Relaxed surfaces of CaPd (Pm-3m)

Miller indices refer to the conventional cell with roughly a = 3.5 Å. A slab's termination, or an adsorbate's site, needn't be the most stable one. Unless it was free, the lattice is the bulk crystal's, which may come from another functional.

A (110) slab (6 Ca and 6 Pd atoms), relaxed in r2SCAN:
12
Lattice="3.504 0 0 0 4.9554 0 0 0 27.4086" pbc="T T F"
Ca 0 0 7.376
Pd 1.752 2.478 7.754
Pd 1.752 0 9.788
Ca 0 2.478 10.037
Ca 0 0 12.413
Pd 1.752 2.478 12.561
Pd 1.752 0 14.848
Ca 0 2.478 14.995
Ca 0 0 17.371
Pd 1.752 2.478 17.621
Pd 1.752 0 19.655
Ca 0 2.478 20.032

A (211) slab (22 Ca and 22 Pd atoms), relaxed in r2SCAN:
44
Lattice="6.0691 0 0 0 9.9109 0 0 0 30.7556" pbc="T T F"
Ca 4.614 9.889 7.418
Pd 1.477 9.889 7.99
Ca 2.189 2.588 8.801
Ca 2.191 7.276 8.779
Pd 5.244 2.14 9.183
Pd 5.242 7.729 9.177
Ca 5.533 4.935 9.996
Pd 3.339 9.898 10.089
Pd 2.525 4.934 10.527
Ca 0.288 9.889 10.602
Pd 0.895 2.73 11.631
Pd 0.882 7.132 11.59
Ca 3.953 2.413 11.81
Ca 3.927 7.476 11.799
Pd 5.04 4.937 13.099
Pd 5.012 0.01 13.332
Ca 1.984 4.95 13.296
Ca 2.042 9.908 13.313
Ca 6.052 2.488 14.645
Ca 6.048 7.418 14.562
Pd 3.047 2.455 14.668
Pd 3.058 7.456 14.713
Pd 0.988 9.888 16.043
Ca 4.063 4.945 16.11
Pd 0.999 4.978 16.088
Ca 4.068 0.015 16.193
Ca 2.004 7.436 17.443
Pd 5.103 7.423 17.423
Ca 2.062 2.484 17.46
Pd 5.075 2.497 17.657
Ca 0.093 5.02 18.945
Ca 0.119 9.868 18.956
Pd 3.151 4.703 19.125
Pd 3.164 0.301 19.166
Pd 1.521 2.499 20.229
Ca 3.758 7.455 20.154
Pd 0.707 7.446 20.667
Ca 4.582 2.498 20.76
Pd 4.871 5.293 21.573
Pd 4.873 9.615 21.579
Ca 1.855 0.157 21.976
Ca 1.857 4.845 21.955
Pd 2.569 7.455 22.765
Ca 5.502 7.455 23.338

A (221) slab (26 Ca and 26 Pd atoms), relaxed in r2SCAN:
52
Lattice="7.8352 0 0 -3.1341 9.4023 0 0 0 30.2041" pbc="T T F"
Pd 1.133 0.396 8.009
Ca 1.397 3.172 8.092
Ca -0.144 7.718 8.093
Pd 3.71 1.26 8.856
Pd 2.235 5.981 8.91
Ca 3.222 8.957 8.96
Ca 4.789 4.181 9.073
Pd -0.743 2.334 9.911
Pd 5.467 7.093 9.893
Ca 0.008 5.243 10.597
Ca 1.614 0.534 10.674
Pd 2.444 3.46 10.833
Pd 0.924 8.117 10.806
Ca 4.731 1.578 11.55
Ca 3.168 6.283 11.572
Pd 5.451 4.428 12.066
Pd 3.863 9.129 12.068
Ca -0.008 2.619 12.81
Ca -1.572 7.307 12.802
Pd 2.396 0.806 13.521
Pd 0.814 5.492 13.457
Ca 3.145 3.663 13.869
Ca 1.564 8.356 13.851
Pd 5.432 1.805 14.523
Pd 3.866 6.519 14.523
Ca 0 0 15.102
Ca -1.567 4.701 15.102
Pd 0.835 2.883 15.681
Pd -0.731 7.597 15.682
Ca 1.556 5.74 16.335
Ca 3.138 1.046 16.353
Pd 3.887 3.91 16.747
Pd 2.305 8.597 16.683
Ca 6.273 2.095 17.402
Ca 4.709 6.783 17.395
Pd 0.838 0.273 18.136
Pd -0.749 4.974 18.138
Ca 1.533 3.119 18.632
Ca -0.03 7.824 18.654
Pd 3.778 1.285 19.398
Pd 2.257 5.943 19.371
Ca 3.087 8.868 19.53
Ca 4.693 4.159 19.607
Pd -0.765 2.309 20.311
Pd 5.445 7.068 20.293
Ca -0.088 5.222 21.131
Ca 1.479 0.446 21.244
Pd 2.467 3.422 21.295
Pd 0.991 8.142 21.348
Ca 4.845 1.684 22.111
Ca 3.304 6.23 22.112
Pd 3.568 9.006 22.195

A (111) slab (16 Ca and 16 Pd atoms), relaxed in r2SCAN:
32
Lattice="4.9554 0 0 0 8.5831 0 0 0 31.2044" pbc="T T F"
Pd 0 8.513 8.048
Ca 2.478 7.142 8.372
Ca 0 2.758 8.463
Pd 2.478 1.344 9.504
Pd 0 5.756 9.569
Ca 2.478 4.258 10.54
Ca 0 8.572 10.717
Pd 0 2.894 11.465
Pd 2.478 7.078 11.474
Ca 2.478 1.436 12.564
Ca 0 5.69 12.571
Pd 2.478 4.275 13.567
Pd 0 -0.001 13.681
Ca 0 2.863 14.589
Ca 2.478 7.14 14.553
Pd 2.478 1.409 15.592
Pd 0 5.744 15.612
Ca 2.478 4.289 16.616
Ca 0 0.012 16.652
Pd 2.478 7.153 17.523
Pd 0 2.877 17.637
Ca 2.478 1.462 18.634
Ca 0 5.717 18.64
Pd 0 0.074 19.731
Pd 2.478 4.259 19.74
Ca 2.478 7.163 20.488
Ca 0 2.895 20.664
Pd 2.478 1.396 21.635
Pd 0 5.808 21.7
Ca 2.478 4.395 22.741
Ca 0 0.011 22.832
Pd 2.478 7.223 23.157
